Relaxed surfaces of MnSiFe2 (P42/mmc)

Miller indices refer to the conventional cell with roughly a = 4.5 Å, c = 4.5 Å. A slab's termination, or an adsorbate's site, needn't be the most stable one. Unless it was free, the lattice is the bulk crystal's, which may come from another functional.

A (112) slab with N added as an adsorbate (16 Fe, 8 Mn, 1 N and 8 Si atoms, net moment 56.6 μB), relaxed in RPBE with the first 16 atoms held:
33
Lattice="6.456 0 0 0 7.8278 0 0 0 20.6672" pbc="T T F"
Fe 2.734 0.747 5.986
Mn 0.078 1.655 6.042
Fe 0.494 4.661 5.986
Mn 3.15 5.569 6.042
Si 4.718 3.648 6.401
Si 4.966 7.562 6.401
Fe 2.237 3.18 6.808
Fe 0.991 7.093 6.808
Fe 3.973 1.816 7.747
Fe 5.711 5.73 7.747
Mn 6.442 3.102 8.109
Mn 3.242 7.016 8.109
Si 1.596 1.167 8.195
Si 1.632 5.081 8.195
Fe 5.645 0.517 8.627
Fe 4.039 4.431 8.627
Fe 2.403 3.085 9.529
Fe 0.81 6.998 9.542
Si 4.838 2.44 9.948
Si 4.868 6.356 9.986
Mn 3.234 0.521 10.053
Mn 0.01 4.397 10.053
Fe 0.755 1.764 10.443
Fe 2.479 5.686 10.436
Fe 4.209 4.328 11.357
Fe 5.516 0.394 11.503
Si 1.715 3.816 11.758
Si 1.541 7.738 11.752
Mn 3.293 1.901 12.131
Mn 6.41 5.821 12.123
Fe 5.9 2.852 12.211
Fe 3.731 6.708 12.197
N 4.883 1.468 12.882

A (112) slab (16 Fe, 8 Mn and 8 Si atoms, net moment 57.6 μB), relaxed in RPBE with the first 16 atoms held:
32
Lattice="6.456 0 0 0 7.8278 0 0 0 20.6672" pbc="T T F"
Fe 2.734 0.747 5.986
Mn 0.078 1.655 6.042
Fe 0.494 4.661 5.986
Mn 3.15 5.569 6.042
Si 4.718 3.648 6.401
Si 4.966 7.562 6.401
Fe 2.237 3.18 6.808
Fe 0.991 7.093 6.808
Fe 3.973 1.816 7.747
Fe 5.711 5.73 7.747
Mn 6.442 3.102 8.109
Mn 3.242 7.016 8.109
Si 1.596 1.167 8.195
Si 1.632 5.081 8.195
Fe 5.645 0.517 8.627
Fe 4.039 4.431 8.627
Fe 2.418 3.079 9.543
Fe 0.812 6.993 9.542
Si 4.824 2.43 9.972
Si 4.861 6.343 9.974
Mn 3.214 0.493 10.058
Mn 0.015 4.406 10.06
Fe 0.742 1.781 10.422
Fe 2.484 5.692 10.423
Fe 5.466 0.417 11.36
Fe 4.222 4.329 11.362
Si 1.734 3.86 11.769
Si 1.493 7.779 11.768
Mn 3.307 1.944 12.12
Mn 6.379 5.86 12.122
Fe 5.958 2.838 12.188
Fe 3.723 6.767 12.183
